Relaxed structures from a DFT study of these cases:
- the reaction [C2H3O2]* + MoF6 → F* + [C2H3O2]MoF5 at a full inhibitor layer of acetic acid (bound by AcOH + OH* → C2H3O2* + H2O; 3.4 per nm²), less one molecule per cell, on amorphous SiO2 with 4.1 OH per nm²
- MoF6 adsorbed on a full inhibitor layer of acetic acid (bound by AcOH + OH* → C2H3O2* + H2O; 3.4 per nm²), less one molecule per cell, on amorphous SiO2 with 4.1 OH per nm²
- the reaction O-H* + MoF6 → O-MoF5* + HF at a full inhibitor layer of acetic acid (bound by AcOH + OH* → C2H3O2* + H2O; 3.4 per nm²), less one molecule per cell, on amorphous SiO2 with 4.1 OH per nm²
- the reaction MoF6 → MoF5* + F* at a full inhibitor layer of acetic acid (bound by AcOH + OH* → C2H3O2* + H2O; 3.4 per nm²), less one molecule per cell, on amorphous SiO2 with 4.1 OH per nm²
- the reaction MoF6 → MoF5* + F* at a full inhibitor layer of acetic acid (bound by AcOH + OH* → C2H3O2* + H2O; 3.4 per nm²) on amorphous SiO2 with 4.1 OH per nm²
- the reaction O-H* + MoF6 → O-MoF5* + HF at a full inhibitor layer of acetic acid (bound by AcOH + OH* → C2H3O2* + H2O; 3.4 per nm²) on amorphous SiO2 with 4.1 OH per nm²
- the reaction [C2H3O2]* + MoF6 → F* + [C2H3O2]MoF5 at a full inhibitor layer of acetic acid (bound by AcOH + OH* → C2H3O2* + H2O; 3.4 per nm²) on amorphous SiO2 with 4.1 OH per nm²
- MoF6 adsorbed on a full inhibitor layer of acetic acid (bound by AcOH + OH* → C2H3O2* + H2O; 3.4 per nm²) on amorphous SiO2 with 4.1 OH per nm²

They can include metastable forms and reference structures, such as a clean host or a free molecule. Learned potentials proposed many of the starting structures, and made any amorphous part.

A slab (C8F5H19MoO64Si29), relaxed in r2SCAN+rVV10 with the first 34 atoms held:
126
Lattice="12.0481 0 0 -0.1842 12.0409 0 0 0 27.5" pbc="T T F"
H 6.495 8.504 6
H 1.397 2.37 6.221
H 5.891 4.253 6.189
H 11.44 11.547 6.235
O 0.269 11.591 6.618
O 0.771 2.226 6.933
O 8.161 3.645 7.092
H 10.633 4.226 7.212
Si 6.606 3.958 7.436
Si 6.571 8.685 7.449
Si 0.771 0.764 7.654
O 7.192 10.182 7.743
H 2.94 4.14 7.884
Si 9.444 3.98 8.027
O 5.941 2.668 8.148
O 7.549 7.546 8.092
O 5.076 8.57 8.086
O 2.237 0.405 8.21
O 6.488 5.182 8.481
O 9.145 0.083 8.704
O 11.695 0.874 8.784
O 9.067 5.368 8.81
O 3.884 10.753 8.875
O 9.703 2.679 8.951
Si 7.654 6.183 8.968
Si 7.948 10.878 9
Si 3.326 0.06 9.347
Si 10.2 1.178 9.301
Si 4.285 9.267 9.312
O 8.806 9.659 9.647
O 2.968 8.441 9.835
O 6.863 11.426 10.101
O 5.329 9.28 10.562
O 2.308 11.819 10.685
Si 3.008 4.301 9.328
O 3.006 5.895 9.474
O 4.47 1.165 9.662
Si 5.354 2.52 9.658
O 4.378 3.751 9.987
O 1.802 3.578 10.134
O 7.309 6.462 10.518
Si 2.845 7.025 10.588
O 6.536 2.638 10.773
O 10.348 1.111 10.905
Si 9.203 9.474 11.213
O 1.415 6.78 11.311
O 10.692 10.004 11.468
O 11.748 3.299 11.559
O 4.136 7.042 11.588
O 9.044 3.188 11.744
Si 1.322 3.321 11.663
O 9.01 7.964 11.739
Si 7.114 11.487 11.712
Si 10.464 2.394 11.901
Si 4.975 8.407 11.923
Si 7.606 2.463 11.97
Si 7.668 7.079 11.962
Si 2.01 0.293 12.135
O 7.923 0.883 12.068
O 8.2 10.377 12.09
O 1.966 1.922 12.209
O 0.322 11.82 12.361
O 6.412 7.963 12.522
O 1.769 4.57 12.618
Si 1.227 6.101 12.79
Si 11.426 10.596 12.777
O 5.888 11.27 12.75
O 4.006 9.259 12.892
O 7.962 5.916 13.032
O 2.76 11.618 13.247
O 0.237 9.355 13.334
O 10.736 1.841 13.392
O 11.761 6.057 13.392
O 7.081 2.854 13.46
O 1.966 7.226 13.715
O 10.339 11.249 13.826
Si 3.361 10.291 13.968
H 5.586 4.809 14.092
H 5.126 6.482 14.35
Si 10.237 0.702 14.393
Si 1.15 8.489 14.361
Si 5.906 11.373 14.392
Si 8.553 5.703 14.52
O 9.229 4.241 14.586
O 6.15 0.874 14.817
O 8.725 1.054 14.807
Si 7.356 1.933 14.779
C 5.201 5.508 14.838
O 9.701 6.821 14.83
Si 11.279 6.511 14.889
O 2.273 9.519 14.89
O 7.168 10.464 14.934
O 4.539 10.757 14.957
H 4.219 5.197 15.184
O 0.088 7.806 15.382
H 9.46 3.895 15.477
O 1.597 4.998 15.612
O 7.434 5.951 15.679
H 9.41 9.477 15.748
O 11.143 0.799 15.774
F 1.682 0.412 16.004
C 6.14 5.615 15.995
O 7.223 2.818 16.145
O 11.486 5.376 16.071
C 7.621 10.526 16.227
F 11.84 10.462 16.166
C 0.692 4.968 16.41
H 8.147 8.488 16.443
C 8.628 9.466 16.508
Mo 0.194 0.045 17.03
O 9.265 3.128 17.019
O 7.224 11.358 16.999
O 5.846 5.482 17.148
C 8.081 2.937 17.192
H 9.05 9.609 17.498
C 0.785 4.556 17.836
F 0.471 1.596 17.968
H 1.692 3.986 18.01
H 11.948 3.999 18.133
F 10.643 11.698 18.139
F 1.112 11.166 18.184
H 0.815 5.47 18.436
C 7.396 2.837 18.502
H 6.617 3.602 18.54
H 6.908 1.863 18.569
H 8.108 2.969 19.31

A slab (C8H20O64Si29), relaxed in r2SCAN+rVV10 with the first 34 atoms held:
121
Lattice="12.0481 0 0 -0.1842 12.0409 0 0 0 27.5" pbc="T T F"
H 6.495 8.504 6
H 1.397 2.37 6.221
H 5.891 4.253 6.189
H 11.44 11.547 6.235
O 0.269 11.591 6.618
O 0.771 2.226 6.933
O 8.161 3.645 7.092
H 10.633 4.226 7.212
Si 6.606 3.958 7.436
Si 6.571 8.685 7.449
Si 0.771 0.764 7.654
O 7.192 10.182 7.743
H 2.94 4.14 7.884
Si 9.444 3.98 8.027
O 5.941 2.668 8.148
O 7.549 7.546 8.092
O 5.076 8.57 8.086
O 2.237 0.405 8.21
O 6.488 5.182 8.481
O 9.145 0.083 8.704
O 11.695 0.874 8.784
O 9.067 5.368 8.81
O 3.884 10.753 8.875
O 9.703 2.679 8.951
Si 7.654 6.183 8.968
Si 7.948 10.878 9
Si 3.326 0.06 9.347
Si 10.2 1.178 9.301
Si 4.285 9.267 9.312
O 8.806 9.659 9.647
O 2.968 8.441 9.835
O 6.863 11.426 10.101
O 5.329 9.28 10.562
O 2.308 11.819 10.685
Si 3.004 4.299 9.327
O 3.005 5.894 9.463
O 4.471 1.164 9.663
Si 5.353 2.522 9.656
O 4.371 3.748 9.985
O 1.793 3.586 10.139
O 7.311 6.467 10.516
Si 2.848 7.021 10.578
O 6.544 2.655 10.755
O 10.342 1.104 10.907
Si 9.204 9.493 11.216
O 1.413 6.776 11.296
O 10.686 10.028 11.498
O 11.744 3.277 11.574
O 4.136 7.036 11.58
Si 1.316 3.316 11.667
O 9.015 7.981 11.731
Si 7.109 11.496 11.71
O 9.047 3.189 11.76
Si 10.456 2.373 11.923
Si 4.979 8.394 11.92
O 7.907 0.894 12.048
Si 7.598 2.477 11.964
Si 7.681 7.086 11.952
Si 2.009 0.293 12.134
O 8.193 10.385 12.096
O 1.974 1.923 12.213
O 0.326 11.822 12.366
O 6.415 7.948 12.528
O 1.748 4.57 12.626
Si 1.226 6.107 12.775
Si 11.408 10.625 12.813
O 5.882 11.274 12.75
O 4.009 9.247 12.893
O 8.044 5.936 13.012
O 2.756 11.612 13.251
O 10.713 1.84 13.419
O 7.049 2.865 13.439
O 11.762 6.07 13.396
O 0.199 9.37 13.39
O 1.958 7.243 13.693
O 10.359 11.279 13.882
Si 3.358 10.279 13.959
Si 1.143 8.487 14.366
Si 5.883 11.397 14.386
Si 10.218 0.727 14.477
Si 8.503 5.798 14.546
O 8.651 1.057 14.75
Si 7.304 1.951 14.75
O 5.618 5.154 14.66
O 6.085 0.898 14.807
O 9.009 4.284 14.759
Si 11.308 6.493 14.906
O 9.732 6.809 14.908
O 2.271 9.513 14.895
O 7.151 10.506 14.957
O 4.533 10.742 14.956
C 5.972 6.092 15.315
O 0.113 7.786 15.42
O 7.303 6.359 15.538
H 9.394 4.003 15.605
O 1.644 5.083 15.61
H 5.304 8.091 15.557
H 9.497 9.718 15.741
H 4.045 6.841 15.791
O 10.987 0.838 15.897
O 11.492 5.24 15.984
C 5.085 7.102 15.967
O 7.169 2.754 16.189
C 0.669 4.686 16.195
C 7.63 10.601 16.229
H 8.306 8.598 16.358
H 10.532 1.416 16.524
C 8.708 9.605 16.485
H 0.354 2.655 16.613
H 5.296 7.152 17.036
O 7.205 11.408 17.018
O 9.219 2.843 17.099
C 8.01 2.742 17.227
C 0.636 3.556 17.165
H 9.105 9.735 17.487
H 1.627 3.403 17.582
H 11.939 3.717 17.941
C 7.313 2.603 18.534
H 6.944 1.576 18.595
H 6.445 3.261 18.568
H 7.996 2.803 19.354

A slab (C8F6H20MoO64Si29), relaxed in r2SCAN+rVV10 with the first 34 atoms held:
128
Lattice="12.0481 0 0 -0.1842 12.0409 0 0 0 27.5" pbc="T T F"
H 6.495 8.504 6
H 1.397 2.37 6.221
H 5.891 4.253 6.189
H 11.44 11.547 6.235
O 0.269 11.591 6.618
O 0.771 2.226 6.933
O 8.161 3.645 7.092
H 10.633 4.226 7.212
Si 6.606 3.958 7.436
Si 6.571 8.685 7.449
Si 0.771 0.764 7.654
O 7.192 10.182 7.743
H 2.94 4.14 7.884
Si 9.444 3.98 8.027
O 5.941 2.668 8.148
O 7.549 7.546 8.092
O 5.076 8.57 8.086
O 2.237 0.405 8.21
O 6.488 5.182 8.481
O 9.145 0.083 8.704
O 11.695 0.874 8.784
O 9.067 5.368 8.81
O 3.884 10.753 8.875
O 9.703 2.679 8.951
Si 7.654 6.183 8.968
Si 7.948 10.878 9
Si 3.326 0.06 9.347
Si 10.2 1.178 9.301
Si 4.285 9.267 9.312
O 8.806 9.659 9.647
O 2.968 8.441 9.835
O 6.863 11.426 10.101
O 5.329 9.28 10.562
O 2.308 11.819 10.685
Si 2.944 4.304 9.344
Si 5.32 2.541 9.642
O 2.838 5.885 9.578
O 4.453 1.179 9.654
O 4.338 3.773 9.968
O 1.756 3.542 10.144
O 7.246 6.502 10.484
O 6.502 2.667 10.741
Si 2.812 7.062 10.656
O 10.347 1.122 10.91
Si 9.231 9.442 11.231
O 11.64 3.38 11.531
O 1.436 6.967 11.511
O 4.149 7.035 11.595
O 10.731 9.881 11.647
Si 1.209 3.356 11.663
O 8.969 7.925 11.749
Si 7.138 11.476 11.707
O 8.972 3.186 11.779
Si 10.407 2.41 11.913
Si 7.612 7.054 11.941
Si 4.987 8.408 11.905
O 7.891 0.893 12.032
Si 7.528 2.459 11.96
Si 2.029 0.296 12.147
O 8.252 10.392 12.077
O 1.755 1.909 12.207
O 6.405 7.972 12.544
O 1.654 4.639 12.599
O 0.526 11.508 12.573
O 3.988 9.303 12.779
O 5.953 11.209 12.773
O 7.758 5.766 12.902
Si 1.113 6.169 12.905
Si 11.384 10.508 13.007
O 3.06 11.891 13.129
O 11.578 6.045 13.308
O 10.744 1.885 13.395
O 6.87 2.81 13.407
Si 3.472 10.459 13.779
H 5.19 4.583 13.892
O 11.876 9.236 13.917
O 10.31 11.358 13.88
O 1.687 7.244 14.021
H 4.777 6.278 14.067
Si 8.172 5.454 14.425
Si 5.98 11.318 14.415
Si 10.21 0.803 14.472
O 2.181 9.871 14.477
O 8.851 3.988 14.553
C 4.797 5.322 14.594
Si 1.167 8.657 14.643
O 8.644 1.134 14.702
Si 7.255 1.943 14.746
O 6.111 0.815 14.837
Si 10.919 6.101 14.779
O 9.37 6.485 14.785
H 3.792 5.053 14.909
O 4.603 10.659 14.905
O 7.25 10.445 14.975
H 9.225 3.755 15.43
O 1.359 4.848 15.366
O 7.004 5.731 15.509
F 11.516 7.292 15.625
O 11.202 4.77 15.717
H 9.568 9.499 15.686
C 5.683 5.441 15.788
O 10.974 0.93 15.889
C 0.44 4.42 16.02
O 7.017 2.771 16.153
C 7.812 10.558 16.223
O 1.242 8.604 16.303
H 8.315 8.506 16.399
H 10.506 1.465 16.543
C 8.807 9.478 16.469
H 0.588 2.468 16.776
O 5.345 5.348 16.929
O 9.066 2.958 17.04
O 7.511 11.443 16.978
C 7.857 2.906 17.195
C 0.557 3.487 17.169
H 9.266 9.602 17.445
H 1.493 3.685 17.686
H 11.755 3.576 17.841
F 0.962 6.566 17.936
F 3.183 7.948 17.953
Mo 1.399 8.363 18.097
F 11.661 8.758 18.35
H 6.454 3.853 18.437
F 1.816 10.125 18.409
C 7.151 3.014 18.493
H 6.559 2.109 18.645
H 7.862 3.148 19.301
F 1.521 8.055 19.914

A slab (C8H20O64Si29), relaxed in r2SCAN+rVV10 with the first 34 atoms held:
121
Lattice="12.0481 0 0 -0.1842 12.0409 0 0 0 27.5" pbc="T T F"
H 6.495 8.504 6
H 1.397 2.37 6.221
H 5.891 4.253 6.189
H 11.44 11.547 6.235
O 0.269 11.591 6.618
O 0.771 2.226 6.933
O 8.161 3.645 7.092
H 10.633 4.226 7.212
Si 6.606 3.958 7.436
Si 6.571 8.685 7.449
Si 0.771 0.764 7.654
O 7.192 10.182 7.743
H 2.94 4.14 7.884
Si 9.444 3.98 8.027
O 5.941 2.668 8.148
O 7.549 7.546 8.092
O 5.076 8.57 8.086
O 2.237 0.405 8.21
O 6.488 5.182 8.481
O 9.145 0.083 8.704
O 11.695 0.874 8.784
O 9.067 5.368 8.81
O 3.884 10.753 8.875
O 9.703 2.679 8.951
Si 7.654 6.183 8.968
Si 7.948 10.878 9
Si 3.326 0.06 9.347
Si 10.2 1.178 9.301
Si 4.285 9.267 9.312
O 8.806 9.659 9.647
O 2.968 8.441 9.835
O 6.863 11.426 10.101
O 5.329 9.28 10.562
O 2.308 11.819 10.685
Si 3.002 4.299 9.327
O 3.01 5.893 9.466
O 4.471 1.164 9.662
Si 5.351 2.522 9.655
O 4.369 3.747 9.988
O 1.791 3.582 10.132
O 7.314 6.463 10.518
Si 2.847 7.023 10.578
O 6.541 2.664 10.755
O 10.338 1.102 10.906
Si 9.201 9.494 11.218
O 1.408 6.775 11.287
O 10.682 10.028 11.499
O 11.743 3.278 11.57
O 4.132 7.039 11.586
Si 1.314 3.311 11.661
O 9.015 7.981 11.738
Si 7.1 11.495 11.713
O 9.048 3.184 11.759
Si 10.459 2.368 11.925
Si 4.975 8.403 11.926
Si 7.597 2.478 11.961
Si 7.68 7.089 11.952
Si 2.008 0.288 12.135
O 7.894 0.897 12.054
O 8.189 10.388 12.094
O 1.973 1.92 12.209
O 0.323 11.818 12.359
O 6.412 7.947 12.52
O 1.756 4.57 12.613
O 5.87 11.278 12.746
Si 1.218 6.104 12.765
Si 11.41 10.621 12.815
O 4.002 9.254 12.891
O 8.008 5.929 13.018
O 2.748 11.608 13.255
O 10.731 1.827 13.413
O 7.04 2.886 13.436
O 11.754 6.062 13.38
O 0.199 9.36 13.38
O 1.953 7.235 13.686
H 5.409 5.271 13.795
O 10.369 11.273 13.892
Si 3.359 10.28 13.971
Si 1.142 8.482 14.363
Si 5.884 11.393 14.388
Si 10.229 0.723 14.48
Si 8.546 5.695 14.517
O 9.178 4.209 14.604
O 8.663 1.066 14.735
Si 7.317 1.947 14.741
H 4.101 6.091 14.704
O 6.095 0.903 14.799
C 5.063 5.591 14.781
Si 11.306 6.479 14.895
O 9.721 6.762 14.903
O 2.263 9.51 14.894
O 7.164 10.51 14.922
O 4.525 10.767 14.959
H 9.591 3.937 15.437
H 4.966 4.685 15.384
C 6.072 6.493 15.408
O 0.103 7.774 15.406
O 1.655 5.021 15.53
O 7.316 5.899 15.565
H 9.401 9.539 15.679
O 5.883 7.603 15.809
O 10.989 0.857 15.901
O 11.518 5.227 15.973
O 7.153 2.833 16.124
C 0.69 4.654 16.153
C 7.616 10.566 16.21
H 8.166 8.556 16.45
H 10.511 1.425 16.522
C 8.655 9.532 16.472
H 0.474 2.612 16.592
O 7.194 11.373 16.998
O 9.192 2.89 17.069
C 0.674 3.538 17.14
C 7.986 3.023 17.153
H 9.115 9.702 17.442
H 1.654 3.448 17.602
H 11.938 3.667 17.883
H 6.726 4.374 18.175
C 7.265 3.448 18.386
H 6.523 2.692 18.645
H 7.963 3.596 19.203

A slab (C8F6H20MoO64Si29), relaxed in r2SCAN+rVV10 with the first 34 atoms held:
128
Lattice="12.0481 0 0 -0.1842 12.0409 0 0 0 27.5" pbc="T T F"
H 6.495 8.504 6
H 1.397 2.37 6.221
H 5.891 4.253 6.189
H 11.44 11.547 6.235
O 0.269 11.591 6.618
O 0.771 2.226 6.933
O 8.161 3.645 7.092
H 10.633 4.226 7.212
Si 6.606 3.958 7.436
Si 6.571 8.685 7.449
Si 0.771 0.764 7.654
O 7.192 10.182 7.743
H 2.94 4.14 7.884
Si 9.444 3.98 8.027
O 5.941 2.668 8.148
O 7.549 7.546 8.092
O 5.076 8.57 8.086
O 2.237 0.405 8.21
O 6.488 5.182 8.481
O 9.145 0.083 8.704
O 11.695 0.874 8.784
O 9.067 5.368 8.81
O 3.884 10.753 8.875
O 9.703 2.679 8.951
Si 7.654 6.183 8.968
Si 7.948 10.878 9
Si 3.326 0.06 9.347
Si 10.2 1.178 9.301
Si 4.285 9.267 9.312
O 8.806 9.659 9.647
O 2.968 8.441 9.835
O 6.863 11.426 10.101
O 5.329 9.28 10.562
O 2.308 11.819 10.685
Si 2.999 4.296 9.326
O 2.995 5.889 9.483
O 4.471 1.164 9.661
Si 5.35 2.522 9.655
O 4.366 3.747 9.99
O 1.785 3.564 10.112
O 7.314 6.455 10.522
Si 2.834 7.029 10.585
O 6.536 2.66 10.758
O 10.34 1.098 10.904
Si 9.194 9.488 11.222
O 1.389 6.803 11.289
O 10.676 10.015 11.511
Si 1.305 3.313 11.642
O 11.736 3.284 11.557
O 4.116 7.045 11.598
O 9.051 3.185 11.738
O 9.004 7.975 11.743
Si 7.102 11.497 11.712
Si 10.458 2.368 11.918
Si 4.968 8.407 11.93
O 7.908 0.895 12.05
Si 7.606 2.475 11.952
Si 7.668 7.085 11.959
Si 1.994 0.294 12.128
O 8.181 10.381 12.097
O 1.965 1.928 12.204
O 0.307 11.827 12.338
O 6.403 7.946 12.522
O 1.751 4.587 12.572
O 5.871 11.299 12.746
Si 1.202 6.116 12.76
Si 11.415 10.619 12.815
O 4.002 9.277 12.886
O 7.992 5.928 13.035
O 2.725 11.619 13.255
O 10.734 1.821 13.4
O 7.068 2.884 13.433
O 11.744 6.074 13.381
O 0.236 9.374 13.367
O 1.955 7.228 13.691
H 3.841 5.098 13.757
O 10.383 11.267 13.904
H 5.582 4.953 13.971
Si 3.354 10.298 13.966
Si 1.16 8.489 14.364
Si 5.881 11.413 14.388
Si 10.253 0.724 14.482
O 9.301 4.194 14.509
C 4.62 4.821 14.466
Si 8.624 5.654 14.485
O 8.686 1.063 14.747
Si 7.343 1.95 14.743
O 6.11 0.921 14.806
H 4.484 3.788 14.775
Si 11.32 6.497 14.903
O 9.73 6.771 14.902
O 2.283 9.51 14.902
O 7.131 10.5 14.936
O 4.51 10.809 14.95
H 9.584 3.847 15.375
O 1.621 4.925 15.381
O 0.103 7.802 15.399
O 4.684 6.987 15.535
C 4.539 5.719 15.625
F 7.466 5.762 15.559
H 9.304 9.388 15.774
O 11.043 0.872 15.883
O 11.553 5.277 16.009
O 7.189 2.872 16.1
C 0.711 4.67 16.134
C 7.584 10.546 16.228
H 7.957 8.478 16.437
H 10.617 1.473 16.508
C 8.509 9.417 16.52
H 0.836 2.679 16.801
O 4.332 5.322 16.815
O 9.244 3.026 16.986
F 2.674 7.246 17.035
F 5.113 8.889 16.969
O 7.252 11.416 16.99
C 8.034 3.102 17.114
C 0.775 3.676 17.243
H 8.921 9.519 17.519
Mo 4.421 7.309 17.611
H 1.696 3.84 17.803
F 6.207 6.863 17.761
H 11.955 3.733 17.892
H 6.723 4.378 18.161
C 7.33 3.493 18.362
H 6.644 2.695 18.649
F 3.769 8.499 18.859
F 4.262 6.203 19.081
H 8.044 3.691 19.154

A slab (C6FH17O62Si29), relaxed in r2SCAN+rVV10 with the first 34 atoms held:
115
Lattice="12.0481 0 0 -0.1842 12.0409 0 0 0 27.5" pbc="T T F"
H 6.495 8.504 6
H 1.397 2.37 6.221
H 5.891 4.253 6.189
H 11.44 11.547 6.235
O 0.269 11.591 6.618
O 0.771 2.226 6.933
O 8.161 3.645 7.092
H 10.633 4.226 7.212
Si 6.606 3.958 7.436
Si 6.571 8.685 7.449
Si 0.771 0.764 7.654
O 7.192 10.182 7.743
H 2.94 4.14 7.884
Si 9.444 3.98 8.027
O 5.941 2.668 8.148
O 7.549 7.546 8.092
O 5.076 8.57 8.086
O 2.237 0.405 8.21
O 6.488 5.182 8.481
O 9.145 0.083 8.704
O 11.695 0.874 8.784
O 9.067 5.368 8.81
O 3.884 10.753 8.875
O 9.703 2.679 8.951
Si 7.654 6.183 8.968
Si 7.948 10.878 9
Si 3.326 0.06 9.347
Si 10.2 1.178 9.301
Si 4.285 9.267 9.312
O 8.806 9.659 9.647
O 2.968 8.441 9.835
O 6.863 11.426 10.101
O 5.329 9.28 10.562
O 2.308 11.819 10.685
Si 3.002 4.299 9.326
O 3.008 5.894 9.465
O 4.471 1.164 9.663
Si 5.351 2.522 9.655
O 4.368 3.747 9.987
O 1.79 3.581 10.13
O 7.318 6.459 10.522
Si 2.847 7.023 10.579
O 6.541 2.66 10.754
O 10.343 1.102 10.906
Si 9.199 9.488 11.218
O 1.411 6.775 11.294
O 10.683 10.02 11.497
O 11.743 3.284 11.57
O 4.133 7.04 11.584
Si 1.315 3.315 11.659
O 9.01 7.977 11.743
Si 7.106 11.497 11.711
O 9.05 3.186 11.752
Si 10.461 2.371 11.921
Si 4.974 8.401 11.924
O 7.904 0.897 12.049
Si 7.6 2.478 11.957
Si 7.672 7.086 11.96
Si 2.007 0.292 12.133
O 8.19 10.386 12.095
O 1.968 1.922 12.207
O 0.327 11.812 12.36
O 6.412 7.956 12.522
O 1.762 4.568 12.612
Si 1.235 6.104 12.773
Si 11.413 10.613 12.809
O 5.879 11.288 12.752
O 4.006 9.262 12.888
O 8.001 5.935 13.038
O 2.756 11.621 13.253
O 10.733 1.823 13.408
O 7.05 2.878 13.436
O 11.772 6.061 13.395
O 0.204 9.355 13.378
O 1.966 7.242 13.688
O 10.371 11.264 13.886
Si 3.36 10.289 13.962
Si 1.153 8.485 14.361
Si 5.888 11.4 14.391
Si 10.237 0.716 14.471
Si 8.599 5.677 14.502
O 9.235 4.196 14.552
O 8.67 1.053 14.733
Si 7.329 1.945 14.739
O 6.105 0.903 14.822
Si 11.329 6.484 14.908
O 9.742 6.769 14.901
O 2.268 9.522 14.89
O 7.157 10.501 14.938
O 4.531 10.762 14.958
H 9.59 3.885 15.4
O 0.119 7.784 15.415
O 1.653 5.019 15.52
F 7.45 5.853 15.573
H 9.455 9.611 15.684
O 11.003 0.84 15.89
O 11.526 5.241 15.999
O 7.2 2.839 16.122
C 0.697 4.659 16.161
C 7.635 10.573 16.214
H 8.25 8.556 16.388
H 10.553 1.436 16.505
C 8.692 9.551 16.46
H 0.495 2.617 16.604
O 9.256 2.927 17.024
O 7.224 11.379 17.008
C 8.046 3.006 17.142
C 0.69 3.545 17.151
H 9.129 9.697 17.443
H 1.673 3.462 17.607
H 11.957 3.671 17.895
H 6.669 4.166 18.252
C 7.342 3.323 18.414
H 6.724 2.466 18.689
H 8.056 3.541 19.201

A molecule (C2F5H3MoO2), relaxed in r2SCAN+rVV10:
13
C2F5H3MoO2
C 0.208 -0.72 -2.251
C 0.111 -0.284 -0.843
O 0.236 0.932 -0.494
O -0.123 -1.084 0.115
H -0.647 -0.32 -2.8
H 0.212 -1.804 -2.314
H 1.109 -0.301 -2.697
Mo -0.146 0.499 1.576
F -0.762 -0.984 2.47
F -0.181 2.333 1.458
F 0.225 0.967 3.322
F -1.889 0.629 1.006
F 1.647 0.138 1.453
